Relaxed structures: arsenene on HgI2

In the stack, the two sheets are strained by up to about 3% to share a cell.

The stack (As36Hg11I22), relaxed in r2SCAN+rVV10:
69
Lattice="9.5898 0 0 -3.9684 21.2232 0 0 0 22.6325" pbc="T T F"
I 7.662 0.964 6.967
I 3.817 2.895 6.969
I -0.032 4.826 6.969
I 5.708 6.755 6.969
I 1.86 8.683 6.969
I 7.604 10.611 6.973
I 3.757 12.541 6.974
I -0.09 14.471 6.975
I 5.658 16.399 6.971
I 1.809 18.328 6.968
I -2.043 20.256 6.965
Hg 5.741 1.928 8.792
Hg 1.896 3.865 8.791
Hg 7.637 5.796 8.796
Hg 3.788 7.72 8.793
Hg -0.059 9.643 8.794
Hg 5.68 11.573 8.794
Hg 1.831 13.504 8.796
Hg -2.016 15.439 8.802
Hg 3.73 17.366 8.794
Hg -0.12 19.291 8.79
Hg 5.619 21.217 8.786
I 0.944 1.926 10.606
I 6.68 3.866 10.615
I 2.836 5.794 10.631
I -1.009 7.716 10.636
I 4.728 9.642 10.632
I 0.88 11.574 10.63
I 6.633 13.504 10.628
I 2.791 15.439 10.624
I -1.062 17.373 10.631
I 4.678 19.294 10.633
I 0.83 21.214 10.621
As 0.346 5.665 14.246
As 6.52 6.847 14.242
As 3.104 8.032 14.243
As 4.535 17.453 14.25
As 1.121 18.64 14.241
As -2.294 19.824 14.242
As 4.425 0.97 14.282
As 1.012 2.141 14.302
As 7.188 3.306 14.29
As 3.767 4.48 14.263
As -0.308 9.217 14.254
As 5.869 10.399 14.266
As 2.452 11.572 14.267
As -0.974 12.747 14.259
As 5.188 13.925 14.267
As 1.77 15.098 14.275
As -1.641 16.271 14.265
As 3.874 21.011 14.255
As 0.308 0.157 15.629
As 6.483 1.341 15.648
As 5.818 4.894 15.627
As 2.402 6.067 15.609
As -1.013 7.244 15.606
As 5.16 8.422 15.609
As 1.747 9.601 15.62
As -1.666 10.785 15.63
As 4.501 11.963 15.638
As 1.075 13.132 15.636
As -2.344 14.31 15.631
As 3.83 15.501 15.631
As 0.412 16.685 15.624
As -2.999 17.86 15.612
As 3.175 19.036 15.606
As -0.242 20.208 15.614
As 3.068 2.535 15.659
As -0.351 3.723 15.65
